Sr4BiSbBr2 (P2/m)

Sr4BiSbBr2 was modelled from Sr2SbBr (R-3m; itself a constructed crystal) by making a 1 + 1 superlattice of Sb and Bi (10-10) planes ({211} on the underlying cubic axes).

Method
We optimised the atoms and lattice with plane-wave HSE06 in VASP, keeping the symmetry. For comparison we relaxed it with r2SCAN (VASP) and the machine-learned potential PET-OMat-S.

Computing times, on virtual CPUs of a shared Intel Xeon server
Method | k-points | One run
HSE06 (VASP) | 3×2×2 | not given
r2SCAN (VASP) | 5×3×3 | not given
TASK (GPAW) | 5×3×3 | 6.9 min on 2 CPUs
mBEEF (VASP) | 5×3×3 | not given
r2SCAN50 (VASP) | 3×2×2 | not given
PET-OMat-S | n/a | under 1 s on 1 CPU
One run is the wall time to compute the 8-atom cell from scratch, at fixed geometry with those k-points, plus any analysis of its bands, orbitals and charges, which differs between methods. Semilocal runs correct the energies, forces and stresses of HSE06 (VASP) for a coarse k-mesh, and a single run's time leaves them out.

Spin-orbit coupling is left out of the properties listed below, though the crystal holds Bi and Sb. The formation energy's elemental references include the Br2 molecule. The HSE06 k-mesh is coarse, which can put its gap about 0.05 eV off.

Structure
data_Sr4BiSbBr2
_symmetry_space_group_name_H-M 'P2/m'
_symmetry_Int_Tables_number 10
_cell_length_a 7.982
_cell_length_b 4.835
_cell_length_c 8.372
_cell_angle_alpha 90
_cell_angle_beta 110.49
_cell_angle_gamma 90
loop_
_atom_site_label
_atom_site_fract_x
_atom_site_fract_y
_atom_site_fract_z
Br1 0.5 0 0.5
Br2 0.5 0.5 0
Sr1 0.2254 0 0.7394
Sr2 0.2263 0.5 0.2446
Bi1 0 0 0
Sb1 0 0.5 0.5

Properties
Property | Method and value
Band gap (eV) | HSE06 gives 1.38, r2SCAN gives 1.16
Formation energy (eV/atom) | HSE06 gives −1.578, r2SCAN gives −1.696, PET-OMat-S gives −1.443
Volume per atom (Å³) | HSE06 gives 37.84, r2SCAN gives 37.53, PET-OMat-S gives 38.39
Bulk modulus (GPa) | PET-OMat-S gives 21

In HSE06 the gap is direct in this ordered cell. r2SCAN50 typically makes a semiconductor's gap 2.2 eV too wide. The hybrid r2SCAN50 in the program VASP disagrees on the band gap, giving 3.27 eV. TASK in the program GPAW disagrees on the band gap, giving 2.30 eV.

Stability
At 0 K, PET-OMat-S finds no imaginary vibration in a supercell of 64 atoms.